Relaxed structures from a DFT study of interstitial Cl at the 1/2⟨110⟩ edge dislocation in Rh (Fm-3m)

They can include metastable forms and reference structures, such as a clean host or a free molecule. Learned potentials proposed many of the starting structures, and made any amorphous part.

The defect in the dipole's cell (ClRh744), relaxed in PBEsol with the first 498 atoms held:
745
Lattice="41.6992 0 0 0.0692 26.1953 2.3156 0 0 9.2623" pbc="T T T"
Rh 16.78 1.034 0.742
Rh 14 1.176 0.719
Rh 0.006 1.285 0.7
Rh 11.214 1.309 0.691
Rh 2.791 1.379 0.671
Rh 5.601 1.407 0.656
Rh 8.422 1.389 0.664
Rh 22.491 7.32 0.716
Rh 25.157 7.276 0.715
Rh 27.825 7.275 0.715
Rh 30.493 7.317 0.715
Rh 19.832 7.403 0.717
Rh 33.156 7.396 0.716
Rh 17.188 7.516 0.725
Rh 35.806 7.503 0.72
Rh 38.43 7.634 0.739
Rh 22.314 0.795 0.788
Rh 19.55 0.901 0.766
Rh 14.578 7.658 0.751
Rh 12.017 7.824 0.811
Rh 41.007 7.792 0.788
Rh 1.848 7.905 0.868
Rh 4.384 7.889 0.949
Rh 9.481 7.899 0.9
Rh 6.939 7.875 0.963
Rh 7.033 3.547 1.344
Rh 12.718 3.399 1.441
Rh 1.308 3.503 1.411
Rh 9.903 3.521 1.391
Rh 4.162 3.551 1.354
Rh 23.738 2.932 1.529
Rh 20.998 3.008 1.517
Rh 18.252 3.119 1.499
Rh 15.493 3.253 1.474
Rh 40.213 3.371 1.452
Rh 21.224 9.548 1.485
Rh 23.859 9.484 1.477
Rh 26.498 9.463 1.474
Rh 29.138 9.481 1.477
Rh 31.776 9.541 1.483
Rh 18.597 9.649 1.496
Rh 34.407 9.638 1.492
Rh 15.987 9.783 1.515
Rh 37.022 9.764 1.509
Rh 13.395 9.936 1.548
Rh 39.62 9.91 1.537
Rh 21.361 16.123 1.467
Rh 18.775 16.253 1.508
Rh 16.181 16.405 1.539
Rh 0.509 10.043 1.577
Rh 3.093 10.103 1.615
Rh 5.663 10.103 1.632
Rh 8.229 10.099 1.623
Rh 10.809 10.058 1.59
Rh 13.569 16.535 1.557
Rh 0.388 16.619 1.567
Rh 10.941 16.633 1.568
Rh 3.026 16.684 1.574
Rh 5.665 16.708 1.577
Rh 8.304 16.691 1.575
Rh 5.607 5.671 1.94
Rh 2.731 5.662 2.002
Rh 8.459 5.662 1.965
Rh 11.401 5.601 2.108
Rh 16.992 5.339 2.244
Rh 35.967 5.327 2.25
Rh 14.24 5.472 2.208
Rh 38.702 5.452 2.223
Rh 41.498 5.583 2.156
Rh 22.575 11.704 2.241
Rh 25.194 11.664 2.229
Rh 20.159 18.365 2.249
Rh 7.062 25.436 2.25
Rh 22.426 5.138 2.272
Rh 25.132 5.09 2.277
Rh 27.836 5.09 2.277
Rh 19.714 5.225 2.262
Rh 19.958 11.789 2.258
Rh 17.351 11.916 2.278
Rh 38.263 12.043 2.299
Rh 14.754 12.065 2.305
Rh 12.157 12.201 2.336
Rh 40.862 12.181 2.328
Rh 17.592 18.531 2.305
Rh 14.976 18.669 2.328
Rh 1.667 18.846 2.336
Rh 12.33 18.779 2.334
Rh 4.334 18.893 2.336
Rh 7.002 18.897 2.336
Rh 9.669 18.858 2.336
Rh 18.145 25.012 2.33
Rh 15.367 25.154 2.306
Rh 12.598 25.284 2.283
Rh 1.52 25.368 2.266
Rh 4.286 25.429 2.251
Rh 9.834 25.385 2.261
Rh 1.765 12.274 2.36
Rh 4.365 12.309 2.383
Rh 6.959 12.308 2.386
Rh 9.555 12.281 2.368
Rh 20.931 24.876 2.357
Rh 15.391 1.105 3.046
Rh 12.607 1.247 3.021
Rh 1.398 1.339 3
Rh 4.191 1.401 2.976
Rh 7.014 1.404 2.972
Rh 9.82 1.358 2.991
Rh 23.824 7.293 3.031
Rh 26.491 7.27 3.03
Rh 29.16 7.291 3.031
Rh 21.16 7.357 3.032
Rh 31.826 7.352 3.031
Rh 34.484 7.447 3.033
Rh 18.507 7.456 3.035
Rh 15.878 7.583 3.05
Rh 37.122 7.566 3.042
Rh 21.312 13.932 3.018
Rh 23.912 13.874 2.99
Rh 20.932 0.843 3.093
Rh 18.166 0.966 3.069
Rh 13.291 7.742 3.093
Rh 39.725 7.71 3.074
Rh 0.58 7.864 3.14
Rh 18.713 14.05 3.051
Rh 16.117 14.2 3.079
Rh 13.514 14.338 3.102
Rh 0.423 14.427 3.116
Rh 10.9 14.44 3.12
Rh 3.044 14.491 3.131
Rh 5.663 14.512 3.139
Rh 8.281 14.496 3.134
Rh 16.527 20.783 3.133
Rh 13.798 20.905 3.111
Rh 11.084 21.003 3.098
Rh 2.967 21.057 3.092
Rh 5.671 21.086 3.089
Rh 8.376 21.067 3.091
Rh 3.115 7.908 3.229
Rh 10.748 7.88 3.169
Rh 19.302 20.645 3.183
Rh 5.66 7.875 3.282
Rh 8.213 7.888 3.255
Rh 2.727 3.541 3.696
Rh 5.598 3.55 3.658
Rh 8.47 3.543 3.677
Rh 11.318 3.47 3.736
Rh 22.369 2.965 3.84
Rh 19.627 3.06 3.824
Rh 16.875 3.184 3.803
Rh 14.108 3.325 3.774
Rh 38.828 3.302 3.783
Rh 41.604 3.441 3.75
Rh 22.541 9.511 3.796
Rh 25.179 9.468 3.791
Rh 27.818 9.467 3.79
Rh 30.457 9.506 3.795
Rh 19.909 9.594 3.805
Rh 33.093 9.586 3.803
Rh 17.29 9.713 3.82
Rh 35.717 9.698 3.815
Rh 38.323 9.835 3.837
Rh 14.689 9.859 3.846
Rh 22.653 16.088 3.763
Rh 20.069 16.18 3.804
Rh 17.48 16.331 3.841
Rh 1.567 23.199 3.843
Rh 9.782 23.215 3.841
Rh 4.304 23.256 3.836
Rh 7.043 23.263 3.835
Rh 12.102 10.006 3.884
Rh 40.914 9.983 3.872
Rh 1.802 10.084 3.913
Rh 4.38 10.106 3.942
Rh 6.945 10.101 3.946
Rh 9.517 10.087 3.924
Rh 14.877 16.474 3.865
Rh 12.256 16.589 3.879
Rh 1.706 16.656 3.886
Rh 4.346 16.701 3.892
Rh 6.985 16.704 3.892
Rh 9.623 16.667 3.887
Rh 20.824 22.717 3.941
Rh 18.038 22.864 3.904
Rh 15.274 23.003 3.876
Rh 12.524 23.124 3.856
Rh 9.921 5.642 4.338
Rh 4.181 5.672 4.271
Rh 7.027 5.668 4.258
Rh 1.252 5.631 4.398
Rh 15.623 5.404 4.545
Rh 12.839 5.542 4.488
Rh 40.089 5.519 4.515
Rh 26.503 11.659 4.543
Rh 21.428 18.301 4.524
Rh 23.779 5.109 4.591
Rh 26.484 5.084 4.593
Rh 21.071 5.178 4.583
Rh 18.355 5.279 4.57
Rh 37.33 5.388 4.554
Rh 21.266 11.741 4.565
Rh 23.885 11.679 4.55
Rh 18.653 11.848 4.583
Rh 16.052 11.989 4.606
Rh 13.456 12.138 4.636
Rh 39.562 12.115 4.629
Rh 18.882 18.449 4.597
Rh 16.289 18.604 4.635
Rh 13.655 18.728 4.648
Rh 16.755 25.083 4.633
Rh 13.981 25.221 4.61
Rh 11.216 25.34 4.587
Rh 2.901 25.405 4.573
Rh 5.673 25.44 4.565
Rh 8.449 25.417 4.569
Rh 0.464 12.235 4.659
Rh 10.856 12.248 4.668
Rh 3.066 12.298 4.689
Rh 5.662 12.311 4.703
Rh 8.256 12.3 4.695
Rh 11.001 18.823 4.651
Rh 3 18.874 4.652
Rh 5.669 18.9 4.652
Rh 8.336 18.883 4.652
Rh 19.538 24.941 4.658
Rh 0.006 1.285 5.331
Rh 11.214 1.309 5.322
Rh 2.791 1.379 5.302
Rh 5.601 1.407 5.287
Rh 8.422 1.389 5.295
Rh 22.491 7.32 5.347
Rh 25.157 7.276 5.346
Rh 27.825 7.275 5.346
Rh 30.493 7.317 5.347
Rh 19.832 7.403 5.348
Rh 33.156 7.396 5.347
Rh 22.613 13.896 5.318
Rh 20.012 13.984 5.35
Rh 22.314 0.795 5.419
Rh 19.55 0.901 5.397
Rh 16.78 1.034 5.373
Rh 14 1.176 5.35
Rh 17.188 7.516 5.356
Rh 35.806 7.503 5.351
Rh 38.43 7.634 5.37
Rh 14.578 7.658 5.382
Rh 12.017 7.824 5.443
Rh 41.007 7.792 5.419
Rh 17.415 14.124 5.381
Rh 14.817 14.272 5.407
Rh 12.208 14.394 5.427
Rh 40.813 14.378 5.423
Rh 1.733 14.465 5.44
Rh 9.59 14.474 5.443
Rh 15.16 20.847 5.436
Rh 1.614 21.026 5.41
Rh 9.729 21.04 5.409
Rh 12.44 20.958 5.419
Rh 4.32 21.077 5.406
Rh 7.023 21.083 5.405
Rh 1.848 7.905 5.5
Rh 9.481 7.899 5.531
Rh 4.354 14.506 5.452
Rh 6.972 14.509 5.454
Rh 17.906 20.715 5.468
Rh 4.384 7.889 5.58
Rh 6.939 7.875 5.594
Rh 20.728 20.582 5.555
Rh 1.308 3.503 6.042
Rh 7.033 3.547 5.975
Rh 9.903 3.521 6.022
Rh 4.162 3.551 5.985
Rh 20.998 3.008 6.148
Rh 18.252 3.119 6.13
Rh 15.493 3.252 6.105
Rh 12.718 3.399 6.072
Rh 40.213 3.371 6.083
Rh 21.224 9.548 6.116
Rh 23.859 9.484 6.108
Rh 26.498 9.463 6.105
Rh 29.138 9.481 6.108
Rh 31.776 9.541 6.114
Rh 18.597 9.649 6.127
Rh 34.407 9.638 6.123
Rh 15.987 9.783 6.147
Rh 37.022 9.764 6.14
Rh 21.361 16.123 6.098
Rh 18.775 16.253 6.139
Rh 5.673 23.266 6.15
Rh 23.738 2.932 6.16
Rh 13.395 9.936 6.179
Rh 39.62 9.91 6.169
Rh 0.509 10.043 6.208
Rh 3.093 10.103 6.246
Rh 10.809 10.058 6.221
Rh 16.181 16.405 6.17
Rh 13.569 16.535 6.188
Rh 0.388 16.619 6.198
Rh 10.941 16.633 6.199
Rh 3.026 16.684 6.205
Rh 5.665 16.708 6.208
Rh 8.304 16.691 6.206
Rh 19.427 22.79 6.237
Rh 16.654 22.935 6.205
Rh 13.897 23.066 6.181
Rh 2.935 23.233 6.154
Rh 8.413 23.245 6.153
Rh 11.152 23.174 6.163
Rh 5.663 10.103 6.263
Rh 8.229 10.099 6.254
Rh 2.731 5.662 6.633
Rh 5.607 5.671 6.571
Rh 8.459 5.662 6.597
Rh 11.401 5.601 6.739
Rh 14.24 5.472 6.839
Rh 41.498 5.583 6.787
Rh 22.426 5.138 6.903
Rh 25.132 5.09 6.908
Rh 27.836 5.09 6.908
Rh 19.714 5.225 6.893
Rh 16.992 5.339 6.875
Rh 35.967 5.327 6.881
Rh 38.702 5.452 6.854
Rh 22.575 11.704 6.872
Rh 25.194 11.664 6.86
Rh 19.958 11.789 6.889
Rh 17.351 11.916 6.909
Rh 38.263 12.043 6.93
Rh 14.754 12.065 6.936
Rh 20.159 18.365 6.88
Rh 17.592 18.531 6.936
Rh 15.367 25.154 6.937
Rh 12.598 25.284 6.914
Rh 1.52 25.368 6.897
Rh 4.286 25.429 6.883
Rh 7.062 25.436 6.881
Rh 9.834 25.385 6.892
Rh 12.157 12.201 6.967
Rh 40.862 12.181 6.959
Rh 1.765 12.274 6.991
Rh 4.365 12.309 7.014
Rh 6.959 12.308 7.017
Rh 9.555 12.281 6.999
Rh 14.976 18.669 6.959
Rh 1.667 18.846 6.967
Rh 12.33 18.779 6.965
Rh 4.334 18.893 6.967
Rh 7.002 18.897 6.967
Rh 9.669 18.858 6.967
Rh 20.931 24.876 6.988
Rh 18.145 25.012 6.961
Rh 1.398 1.339 7.631
Rh 4.191 1.401 7.607
Rh 7.014 1.404 7.603
Rh 9.82 1.358 7.622
Rh 21.312 13.932 7.649
Rh 23.912 13.874 7.621
Rh 20.932 0.843 7.724
Rh 18.166 0.966 7.7
Rh 15.391 1.105 7.677
Rh 12.607 1.247 7.652
Rh 23.824 7.293 7.662
Rh 26.491 7.27 7.661
Rh 29.16 7.291 7.662
Rh 21.16 7.357 7.663
Rh 31.826 7.352 7.662
Rh 34.484 7.447 7.663
Rh 18.507 7.456 7.666
Rh 15.878 7.583 7.681
Rh 37.122 7.566 7.673
Rh 13.291 7.742 7.723
Rh 39.725 7.71 7.705
Rh 18.713 14.05 7.682
Rh 16.117 14.2 7.711
Rh 13.514 14.338 7.733
Rh 0.423 14.427 7.747
Rh 13.798 20.905 7.742
Rh 11.084 21.003 7.729
Rh 2.967 21.057 7.723
Rh 5.671 21.086 7.721
Rh 8.376 21.067 7.722
Rh 0.58 7.864 7.771
Rh 10.748 7.88 7.8
Rh 10.9 14.44 7.751
Rh 3.044 14.491 7.762
Rh 5.663 14.512 7.77
Rh 8.281 14.496 7.765
Rh 19.302 20.645 7.814
Rh 16.527 20.783 7.764
Rh 3.115 7.909 7.86
Rh 5.66 7.875 7.913
Rh 8.213 7.888 7.885
Rh 2.727 3.541 8.327
Rh 5.598 3.55 8.288
Rh 8.47 3.543 8.308
Rh 16.874 3.183 8.434
Rh 14.108 3.325 8.405
Rh 38.828 3.302 8.414
Rh 41.604 3.441 8.381
Rh 11.318 3.469 8.366
Rh 22.541 9.511 8.427
Rh 25.179 9.468 8.421
Rh 27.818 9.467 8.421
Rh 30.457 9.506 8.426
Rh 19.909 9.594 8.436
Rh 33.093 9.586 8.434
Rh 35.717 9.698 8.446
Rh 22.653 16.088 8.394
Rh 20.069 16.18 8.434
Rh 22.369 2.965 8.471
Rh 19.627 3.06 8.455
Rh 17.29 9.713 8.451
Rh 38.323 9.835 8.468
Rh 14.689 9.859 8.477
Rh 12.102 10.006 8.515
Rh 40.914 9.983 8.503
Rh 1.802 10.084 8.544
Rh 17.48 16.331 8.471
Rh 14.877 16.474 8.496
Rh 12.256 16.589 8.51
Rh 1.706 16.656 8.517
Rh 4.346 16.701 8.523
Rh 6.985 16.704 8.523
Rh 9.623 16.667 8.518
Rh 18.038 22.864 8.535
Rh 15.274 23.003 8.507
Rh 12.524 23.124 8.487
Rh 1.567 23.199 8.474
Rh 9.782 23.215 8.472
Rh 4.304 23.256 8.467
Rh 7.043 23.263 8.466
Rh 4.38 10.106 8.573
Rh 6.945 10.101 8.577
Rh 9.517 10.087 8.555
Rh 20.824 22.717 8.572
Rh 4.181 5.672 8.902
Rh 7.027 5.668 8.889
Rh 1.251 5.631 9.029
Rh 9.921 5.642 8.969
Rh 12.839 5.542 9.119
Rh 40.089 5.519 9.145
Rh 23.779 5.109 9.221
Rh 26.484 5.084 9.224
Rh 21.071 5.178 9.214
Rh 18.355 5.279 9.201
Rh 15.623 5.404 9.176
Rh 37.33 5.388 9.185
Rh 21.266 11.741 9.196
Rh 23.885 11.679 9.181
Rh 26.503 11.659 9.174
Rh 18.653 11.848 9.214
Rh 16.052 11.989 9.237
Rh 21.428 18.301 9.155
Rh 18.882 18.449 9.228
Rh 13.981 25.221 9.241
Rh 11.216 25.34 9.218
Rh 2.901 25.405 9.204
Rh 5.673 25.44 9.196
Rh 8.449 25.417 9.2
Rh 13.456 12.138 9.266
Rh 39.562 12.115 9.259
Rh 0.464 12.235 9.29
Rh 10.856 12.248 9.299
Rh 3.066 12.298 9.32
Rh 5.662 12.311 9.334
Rh 8.256 12.3 9.326
Rh 16.289 18.604 9.266
Rh 13.655 18.728 9.279
Rh 11.001 18.823 9.282
Rh 3 18.874 9.282
Rh 5.669 18.9 9.283
Rh 8.336 18.883 9.282
Rh 19.538 24.941 9.289
Rh 16.755 25.083 9.264
Rh 22.613 13.896 9.949
Rh 20.012 13.984 9.981
Rh 17.415 14.124 10.012
Rh 14.817 14.272 10.038
Rh 1.614 21.026 10.041
Rh 9.729 21.04 10.04
Rh 12.44 20.958 10.05
Rh 4.32 21.078 10.036
Rh 7.023 21.083 10.036
Rh 12.208 14.394 10.057
Rh 40.813 14.378 10.054
Rh 1.733 14.465 10.071
Rh 4.354 14.506 10.083
Rh 6.972 14.509 10.085
Rh 9.59 14.474 10.074
Rh 17.906 20.715 10.099
Rh 15.16 20.847 10.066
Rh 20.728 20.582 10.186
Rh 16.654 22.935 10.836
Rh 13.897 23.066 10.812
Rh 2.935 23.233 10.785
Rh 8.413 23.245 10.784
Rh 11.152 23.174 10.794
Rh 5.673 23.266 10.781
Rh 19.427 22.79 10.867
Rh 36.154 1.018 0.737
Rh 38.926 1.158 0.721
Rh 25.061 0.76 0.808
Rh 27.83 0.754 0.806
Rh 30.612 0.777 0.786
Rh 33.382 0.877 0.757
Rh 23.945 16.064 1.433
Rh 26.518 16.062 1.422
Rh 29.088 16.064 1.431
Rh 26.47 2.917 1.535
Rh 29.211 2.928 1.529
Rh 31.949 2.991 1.515
Rh 34.691 3.102 1.497
Rh 37.446 3.236 1.479
Rh 31.672 16.106 1.464
Rh 34.271 16.213 1.492
Rh 36.863 16.38 1.528
Rh 39.468 16.511 1.549
Rh 25.234 18.268 2.117
Rh 27.792 18.29 2.107
Rh 27.813 11.66 2.229
Rh 30.433 11.698 2.24
Rh 22.697 18.265 2.173
Rh 30.345 18.266 2.157
Rh 32.905 18.309 2.231
Rh 30.542 5.132 2.271
Rh 33.249 5.214 2.262
Rh 33.053 11.774 2.256
Rh 35.665 11.896 2.273
Rh 35.481 18.503 2.285
Rh 38.092 18.641 2.314
Rh 40.723 18.759 2.326
Rh 32.121 24.852 2.341
Rh 34.933 24.997 2.319
Rh 37.707 25.141 2.299
Rh 40.464 25.267 2.283
Rh 23.688 24.805 2.394
Rh 26.466 24.795 2.412
Rh 29.257 24.815 2.416
Cl 31.968 21.263 2.47
Rh 37.54 1.09 3.045
Rh 40.316 1.225 3.027
Rh 26.51 13.855 2.981
Rh 29.107 13.868 2.99
Rh 31.711 13.92 3.014
Rh 34.313 14.026 3.043
Rh 23.679 0.776 3.118
Rh 26.44 0.758 3.128
Rh 29.226 0.76 3.118
Rh 31.996 0.819 3.085
Rh 34.762 0.944 3.064
Rh 36.911 14.178 3.071
Rh 39.513 14.313 3.094
Rh 33.999 20.562 3.129
Rh 36.635 20.761 3.083
Rh 39.303 20.885 3.09
Rh 0.279 20.988 3.094
Rh 22.159 20.536 3.309
Rh 25.006 20.496 3.427
Rh 27.743 20.497 3.47
Rh 30.353 20.364 3.615
Rh 25.232 16.058 3.74
Rh 27.802 16.057 3.739
Rh 25.099 2.924 3.85
Rh 27.84 2.918 3.849
Rh 30.58 2.955 3.837
Rh 33.318 3.043 3.821
Rh 36.066 3.168 3.804
Rh 30.381 16.072 3.763
Rh 32.971 16.157 3.796
Rh 35.562 16.302 3.83
Rh 38.164 16.447 3.856
Rh 40.779 16.569 3.874
Rh 35.09 22.856 3.896
Rh 37.816 22.99 3.861
Rh 40.541 23.11 3.851
Rh 23.612 22.645 4.004
Rh 26.408 22.65 4.042
Rh 29.187 22.665 4.06
Rh 32.148 22.759 4.095
Rh 26.504 18.278 4.421
Rh 29.123 11.674 4.549
Rh 23.961 18.258 4.457
Rh 29.057 18.252 4.467
Rh 31.631 18.287 4.514
Rh 29.19 5.106 4.591
Rh 31.894 5.168 4.584
Rh 34.605 5.266 4.572
Rh 31.744 11.73 4.563
Rh 34.36 11.831 4.58
Rh 36.966 11.966 4.599
Rh 34.173 18.413 4.592
Rh 36.776 18.577 4.617
Rh 39.403 18.704 4.635
Rh 0.345 18.807 4.647
Rh 33.539 24.918 4.64
Rh 36.321 25.074 4.626
Rh 39.085 25.207 4.608
Rh 0.143 25.322 4.59
Rh 22.302 24.835 4.693
Rh 25.073 24.797 4.724
Rh 27.856 24.806 4.735
Rh 30.667 24.812 4.698
Rh 25.213 13.859 5.299
Rh 27.808 13.861 5.3
Rh 30.408 13.888 5.316
Rh 33.012 13.968 5.344
Rh 25.061 0.759 5.44
Rh 27.834 0.751 5.439
Rh 30.616 0.775 5.415
Rh 33.379 0.874 5.387
Rh 36.15 1.016 5.367
Rh 38.926 1.156 5.351
Rh 35.613 14.101 5.374
Rh 38.212 14.245 5.397
Rh 35.257 20.682 5.389
Rh 37.942 20.825 5.406
Rh 40.624 20.941 5.409
Rh 23.611 20.508 5.696
Rh 32.187 20.554 5.693
Rh 26.412 20.494 5.772
Rh 29.14 20.49 5.846
Rh 31.949 2.991 6.146
Rh 34.689 3.101 6.128
Rh 37.444 3.234 6.109
Rh 23.945 16.064 6.065
Rh 26.518 16.061 6.053
Rh 29.092 16.067 6.068
Rh 31.672 16.109 6.094
Rh 34.264 16.224 6.129
Rh 26.472 2.914 6.166
Rh 29.214 2.926 6.159
Rh 36.862 16.376 6.158
Rh 39.468 16.512 6.181
Rh 33.68 22.743 6.206
Rh 36.432 22.923 6.191
Rh 39.172 23.052 6.171
Rh 0.206 23.158 6.161
Rh 25.024 22.641 6.345
Rh 30.665 22.626 6.346
Rh 22.212 22.669 6.287
Rh 27.82 22.655 6.367
Rh 25.232 18.269 6.748
Rh 27.789 18.277 6.748
Rh 22.697 18.265 6.805
Rh 30.357 18.292 6.792
Rh 30.541 5.131 6.903
Rh 33.249 5.213 6.893
Rh 27.813 11.66 6.86
Rh 30.433 11.696 6.871
Rh 33.053 11.775 6.887
Rh 35.664 11.894 6.904
Rh 32.902 18.335 6.873
Rh 35.477 18.5 6.91
Rh 38.088 18.643 6.941
Rh 34.922 24.992 6.948
Rh 37.704 25.141 6.931
Rh 40.464 25.267 6.913
Rh 40.72 18.76 6.958
Rh 23.69 24.804 7.025
Rh 26.468 24.796 7.047
Rh 29.281 24.795 7.028
Rh 32.117 24.834 6.964
Rh 26.51 13.857 7.613
Rh 29.105 13.863 7.621
Rh 31.709 13.922 7.643
Rh 23.681 0.775 7.748
Rh 29.229 0.753 7.741
Rh 31.998 0.817 7.716
Rh 34.767 0.946 7.69
Rh 37.538 1.087 7.674
Rh 40.316 1.224 7.657
Rh 34.314 14.028 7.675
Rh 36.915 14.168 7.699
Rh 39.514 14.312 7.724
Rh 33.943 20.603 7.66
Rh 36.603 20.76 7.712
Rh 39.282 20.885 7.723
Rh 0.276 20.988 7.723
Rh 26.446 0.75 7.755
Rh 22.171 20.536 7.944
Rh 25.025 20.496 8.055
Rh 27.794 20.49 8.108
Rh 30.665 20.534 8.086
Rh 36.066 3.166 8.434
Rh 25.232 16.06 8.372
Rh 27.802 16.064 8.372
Rh 30.375 16.073 8.39
Rh 32.969 16.151 8.425
Rh 25.101 2.922 8.48
Rh 27.843 2.914 8.479
Rh 30.581 2.951 8.47
Rh 33.317 3.04 8.453
Rh 35.566 16.297 8.456
Rh 38.165 16.444 8.486
Rh 40.779 16.568 8.505
Rh 32.231 22.673 8.514
Rh 35.052 22.848 8.505
Rh 37.811 22.99 8.49
Rh 40.54 23.107 8.481
Rh 23.62 22.644 8.635
Rh 29.224 22.638 8.637
Rh 26.424 22.643 8.674
Rh 23.963 18.26 9.088
Rh 26.512 18.28 9.052
Rh 29.077 18.284 9.07
Rh 31.609 18.258 9.149
Rh 29.189 5.105 9.221
Rh 31.895 5.167 9.214
Rh 34.605 5.266 9.202
Rh 29.122 11.672 9.181
Rh 31.743 11.73 9.194
Rh 34.361 11.831 9.21
Rh 36.966 11.964 9.232
Rh 34.193 18.412 9.198
Rh 36.786 18.571 9.243
Rh 39.085 25.206 9.237
Rh 0.143 25.322 9.221
Rh 39.404 18.704 9.266
Rh 0.347 18.805 9.276
Rh 22.304 24.834 9.323
Rh 30.725 24.804 9.293
Rh 33.513 24.908 9.268
Rh 36.319 25.068 9.252
Rh 25.078 24.794 9.353
Rh 27.878 24.792 9.356
Rh 32.691 20.435 9.848
Rh 25.213 13.86 9.931
Rh 27.809 13.862 9.931
Rh 30.407 13.888 9.945
Rh 33.012 13.963 9.975
Rh 35.614 14.101 10.003
Rh 38.212 14.243 10.028
Rh 35.323 20.676 10.011
Rh 37.964 20.824 10.039
Rh 40.637 20.941 10.037
Rh 23.612 20.509 10.329
Rh 26.396 20.494 10.399
Rh 29.151 20.487 10.402
Rh 33.748 22.795 10.807
Rh 36.452 22.921 10.815
Rh 39.179 23.053 10.801
Rh 0.209 23.16 10.793
Rh 22.21 22.669 10.916
Rh 30.538 22.729 10.868
Rh 25.018 22.644 10.975
Rh 27.809 22.644 10.993
